Relaxed surfaces of MgZnS2 (P-4m2)

Miller indices refer to the conventional cell with roughly a = 3.9 Å, c = 5.5 Å. A slab's termination, or an adsorbate's site, needn't be the most stable one. Unless it was free, the lattice is the bulk crystal's, which may come from another functional.

A (112) slab with H2O added as an adsorbate (H2Mg4OS8Zn4), relaxed in RPBE with the first 8 atoms held:
19
Lattice="5.6314 0 0 0 7.9721 0 0 0 20.3853" pbc="T T F"
S 4.341 1.962 5.814
S 4.203 6.062 5.866
Mg 5.411 4.042 6.359
Zn 5.354 7.971 6.427
Mg 2.914 1.992 7.803
Zn 2.92 5.997 7.837
S 1.53 4.045 8.028
S 1.487 7.936 7.965
S 4.315 5.951 9.827
S 4.29 2.05 9.962
Zn 0.102 4.034 10.012
Mg 0.112 7.966 10.061
Zn 2.49 2.019 11.484
Mg 2.868 5.951 11.822
S 1.385 3.983 12.005
S 1.517 0.025 12.09
H 5.092 5.133 13.091
O 4.437 5.852 13.252
H 4.997 6.653 13.306
